Relaxed structures: Pmc21 InGaN2(110) [wurtzite (10-10)] on P63/mmc YCuO2(10-10)

2 cells of InGaN2(110) on 2 of YCuO2(10-10), with [1-10] along [1-210]; the film is strained by +4.5% and +4.1% in the plane and −3.1% along its normal. The learned potential PET-MAD placed the film on the substrate, for up to three pairs of terminations. DFT then relaxed up to 6 Å on each side of the interface, with the rest of the substrate held and the rest of the film rigid, and the same atoms of each slab alone.

The interface (24 Cu, 32 Ga, 32 In, 64 N, 48 O and 24 Y atoms), relaxed in r2SCAN+rVV10:
224
Lattice="7.0377 0 0 0 11.3472 0 0 0 53.76" pbc="T T F"
O 0.004 1.032 7.399
O 3.523 1.032 7.399
Cu 0.005 2.835 7.433
Cu 3.523 2.835 7.433
O 3.514 4.636 7.403
O 7.033 4.636 7.403
Y 1.762 0.182 8.326
Y 5.281 0.182 8.326
Y 1.755 5.492 8.327
Y 5.274 5.492 8.327
O 3.517 6.703 9.299
O 7.036 6.703 9.299
O 0.005 10.316 9.3
O 3.523 10.316 9.3
Cu 0.002 8.51 9.391
Cu 3.521 8.51 9.391
O 1.761 1.027 10.361
O 5.28 1.027 10.361
Cu 1.76 2.837 10.351
Cu 5.279 2.837 10.351
O 1.759 4.646 10.362
O 5.278 4.646 10.362
Y 3.518 5.713 11.347
Y 7.037 5.713 11.347
Y 0.001 11.309 11.346
Y 3.52 11.309 11.346
O 1.759 6.698 12.366
O 5.278 6.698 12.366
Cu 1.759 8.51 12.366
Cu 5.278 8.51 12.366
O 1.759 10.323 12.366
O 5.278 10.323 12.366
O 0 1.024 13.382
O 3.519 1.024 13.382
Cu 0 2.837 13.382
Cu 3.519 2.837 13.382
O 0 4.649 13.382
O 3.519 4.649 13.382
Y 1.759 0 14.397
Y 5.278 0 14.397
Y 1.759 5.674 14.397
Y 5.278 5.674 14.397
O 0 6.698 15.413
O 3.519 6.698 15.413
Cu 0 8.51 15.413
Cu 3.519 8.51 15.413
O 0 10.323 15.413
O 3.519 10.323 15.413
O 1.759 1.024 16.429
O 5.278 1.024 16.429
Cu 1.759 2.837 16.429
Cu 5.278 2.837 16.429
O 1.759 4.649 16.429
O 5.278 4.649 16.429
Y 0 0 17.445
Y 3.519 0 17.445
Y 0 5.674 17.445
Y 3.519 5.674 17.445
O 1.759 6.698 18.461
O 5.278 6.698 18.461
Cu 1.759 8.51 18.461
Cu 5.278 8.51 18.461
O 1.759 10.323 18.461
O 5.278 10.323 18.461
O 0.017 1.03 19.477
O 3.52 1.032 19.481
Cu 0.013 2.835 19.466
Cu 3.507 2.834 19.467
O 3.504 4.64 19.469
O 7.037 4.64 19.471
Y 5.295 0 20.492
Y 1.755 5.689 20.488
Y 5.263 5.661 20.486
Y 1.764 11.316 20.495
O 7.013 6.634 21.524
O 3.521 6.72 21.5
Cu 3.531 8.54 21.547
O 7.035 10.257 21.458
O 3.546 10.367 21.486
Cu 7.021 8.446 21.569
O 1.677 1.02 22.544
Cu 1.753 2.792 22.494
Cu 5.288 2.799 22.536
O 1.796 4.561 22.46
O 5.209 4.569 22.485
O 5.393 1.025 22.565
Y 3.527 0.136 23.515
Y 7.034 5.512 23.535
Y 3.485 5.686 23.54
Y 0.031 11.125 23.556
Cu 1.688 8.368 23.781
Cu 5.37 8.392 23.948
O 1.943 10.095 23.965
O 5.145 10.14 24.109
O 1.676 6.657 24.174
O 5.316 6.651 24.309
In 3.419 9.22 25.81
N 3.37 0.043 26.031
N 0.093 5.148 25.954
N 3.364 5.307 26.002
N 0.125 10.987 25.998
In 3.441 3.239 26.158
Ga 7.006 9.086 26.188
Ga 7.013 3.367 26.362
Ga 1.681 6.102 26.616
In 5.29 6.17 26.58
N 1.625 8.159 26.698
In 5.331 0.399 26.794
N 1.57 2.414 26.774
Ga 1.672 0.429 26.863
N 5.349 2.603 26.893
N 5.286 8.397 26.862
N 5.39 5.335 28.712
N 1.615 5.574 28.675
In 1.712 8.957 28.735
In 1.697 3.38 28.801
Ga 5.287 3.357 28.781
Ga 5.274 8.98 28.755
N 5.391 10.973 28.818
N 1.617 11.192 28.769
N 6.893 2.484 29.537
N 6.891 8.153 29.54
In 3.551 0.461 29.596
Ga 6.97 0.46 29.632
N 3.603 2.705 29.628
In 3.557 6.142 29.562
Ga 6.963 6.154 29.586
N 3.602 8.368 29.646
Ga 3.55 3.326 31.519
In 6.979 3.322 31.522
N 6.917 5.554 31.512
Ga 3.55 9 31.519
In 6.979 8.995 31.522
N 6.917 11.228 31.512
N 3.634 5.325 31.593
N 3.634 10.999 31.593
In 1.797 0.492 32.424
Ga 5.228 0.481 32.428
N 5.145 2.486 32.352
N 1.855 2.721 32.437
In 1.797 6.166 32.424
Ga 5.228 6.154 32.428
N 5.145 8.159 32.352
N 1.855 8.394 32.437
Ga 1.819 3.326 34.33
In 5.247 3.322 34.333
N 5.185 5.554 34.323
Ga 1.819 9 34.33
In 5.247 8.995 34.333
N 5.185 11.228 34.323
N 1.902 5.325 34.404
N 1.902 10.999 34.404
In 0.065 0.492 35.235
Ga 3.497 0.481 35.24
N 3.413 2.486 35.164
N 0.124 2.721 35.249
In 0.065 6.166 35.235
Ga 3.497 6.154 35.24
N 3.413 8.159 35.164
N 0.124 8.394 35.249
Ga 0.087 3.326 37.142
In 3.515 3.322 37.145
N 3.453 5.554 37.134
Ga 0.087 9 37.142
In 3.515 8.995 37.145
N 3.453 11.228 37.134
N 0.171 5.325 37.215
N 0.171 10.999 37.215
In 5.371 0.492 38.047
N 1.681 2.486 37.975
In 5.371 6.166 38.047
N 1.681 8.159 37.975
Ga 1.765 0.481 38.051
N 5.43 2.721 38.06
Ga 1.765 6.154 38.051
N 5.43 8.394 38.06
N 1.722 5.554 39.946
N 1.722 11.228 39.946
In 1.784 3.322 39.956
Ga 5.393 3.326 39.953
N 5.476 5.325 40.027
In 1.784 8.995 39.956
Ga 5.393 9 39.953
N 5.476 10.999 40.027
N 6.987 2.486 40.786
N 6.987 8.159 40.786
Ga 0.033 0.481 40.862
In 3.64 0.492 40.858
N 3.698 2.721 40.871
Ga 0.033 6.154 40.862
In 3.64 6.166 40.858
N 3.698 8.394 40.871
In 0.029 3.293 42.802
Ga 3.649 3.299 42.762
N 3.725 5.315 42.846
N 7.009 5.536 42.764
In 0.029 8.966 42.802
Ga 3.649 8.973 42.762
N 3.725 10.988 42.846
N 7.009 11.21 42.764
In 1.882 0.494 43.608
Ga 5.323 0.497 43.616
N 5.224 2.476 43.603
N 1.968 2.713 43.636
In 1.882 6.167 43.608
Ga 5.323 6.17 43.616
N 5.224 8.149 43.603
N 1.968 8.386 43.636
Ga 1.914 3.248 45.609
N 5.264 5.487 45.562
Ga 1.914 8.921 45.609
N 5.264 11.16 45.562
In 5.289 3.265 45.677
N 1.981 5.272 45.694
In 5.289 8.939 45.677
N 1.981 10.945 45.694
Ga 3.579 0.598 46.113
Ga 3.579 6.271 46.113
In 0.139 0.586 46.249
In 0.139 6.26 46.249
N 0.207 2.645 46.257
N 0.207 8.318 46.257
N 3.468 2.408 46.365
N 3.468 8.082 46.365

The strained slab of Pmc21 InGaN2(110) [wurtzite (10-10)] alone (32 Ga, 32 In and 64 N atoms), relaxed in r2SCAN+rVV10:
128
Lattice="7.0377 0 0 0 11.3472 0 0 0 33.6" pbc="T T F"
N 0.113 5.277 6.626
N 0.113 10.951 6.625
In 3.441 3.451 6.738
N 3.376 5.508 6.742
In 3.441 9.125 6.738
N 3.376 11.182 6.742
Ga 0 3.467 6.888
Ga 0 9.14 6.888
In 5.332 0.459 7.31
N 1.604 2.463 7.301
In 5.332 6.133 7.31
N 1.604 8.136 7.301
Ga 1.668 0.441 7.381
N 5.349 2.676 7.43
Ga 1.668 6.114 7.381
N 5.349 8.349 7.43
In 1.697 3.35 9.379
Ga 5.291 3.352 9.37
N 5.395 5.331 9.388
N 1.61 5.567 9.36
In 1.696 9.024 9.379
Ga 5.291 9.025 9.37
N 5.395 11.004 9.388
N 1.61 11.24 9.36
N 6.891 2.495 10.139
N 6.891 8.168 10.139
In 3.555 0.473 10.184
Ga 6.965 0.48 10.226
N 3.606 2.716 10.23
In 3.555 6.147 10.184
Ga 6.965 6.153 10.227
N 3.606 8.389 10.23
Ga 3.548 3.344 12.127
In 6.977 3.339 12.131
N 6.915 5.571 12.12
Ga 3.548 9.017 12.127
In 6.977 9.012 12.131
N 6.915 11.245 12.12
N 3.632 5.343 12.201
N 3.632 11.016 12.201
In 1.795 0.509 13.033
Ga 5.226 0.498 13.037
N 5.143 2.503 12.961
N 1.853 2.738 13.046
In 1.795 6.183 13.033
Ga 5.226 6.172 13.037
N 5.143 8.177 12.961
N 1.853 8.412 13.046
Ga 1.816 3.344 14.939
In 5.245 3.339 14.942
N 5.183 5.571 14.932
Ga 1.816 9.017 14.939
In 5.245 9.012 14.942
N 5.183 11.245 14.932
N 1.9 5.343 15.013
N 1.9 11.016 15.013
In 0.063 0.509 15.844
Ga 3.494 0.498 15.848
N 3.411 2.503 15.772
In 0.063 6.183 15.844
Ga 3.494 6.172 15.848
N 3.411 8.177 15.772
N 0.122 2.738 15.857
N 0.122 8.412 15.857
N 3.451 5.571 17.743
N 3.451 11.245 17.743
Ga 0.085 3.344 17.75
In 3.513 3.339 17.753
N 0.168 5.343 17.824
Ga 0.085 9.017 17.75
In 3.513 9.012 17.753
N 0.168 11.016 17.824
N 1.679 2.503 18.583
N 1.679 8.177 18.583
Ga 1.763 0.498 18.66
In 5.369 0.509 18.655
N 5.428 2.738 18.669
Ga 1.763 6.172 18.66
In 5.369 6.183 18.655
N 5.428 8.412 18.669
In 1.782 3.339 20.565
Ga 5.391 3.344 20.561
N 5.474 5.343 20.636
N 1.72 5.571 20.554
In 1.782 9.012 20.565
Ga 5.391 9.017 20.561
N 5.474 11.016 20.636
N 1.72 11.245 20.554
N 6.985 2.503 21.395
N 6.985 8.177 21.395
Ga 0.031 0.498 21.471
In 3.638 0.509 21.467
N 3.696 2.738 21.48
Ga 0.031 6.172 21.471
In 3.638 6.183 21.467
N 3.696 8.412 21.48
In 0.026 3.31 23.411
Ga 3.647 3.316 23.37
N 7.007 5.553 23.373
In 0.026 8.984 23.411
Ga 3.647 8.99 23.37
N 7.007 11.227 23.373
N 3.723 5.332 23.455
N 3.723 11.006 23.455
In 1.88 0.511 24.217
Ga 5.321 0.514 24.225
N 5.222 2.493 24.212
N 1.966 2.73 24.245
In 1.88 6.184 24.217
Ga 5.321 6.187 24.225
N 5.222 8.166 24.212
N 1.966 8.403 24.245
Ga 1.912 3.265 26.217
N 5.262 5.504 26.171
Ga 1.912 8.939 26.217
N 5.262 11.178 26.171
In 5.287 3.282 26.285
N 1.979 5.289 26.302
In 5.287 8.956 26.285
N 1.979 10.962 26.302
Ga 3.577 0.615 26.722
Ga 3.577 6.288 26.722
In 0.137 0.603 26.857
N 0.204 2.662 26.866
In 0.137 6.277 26.857
N 0.204 8.335 26.866
N 3.466 2.425 26.974
N 3.466 8.099 26.974
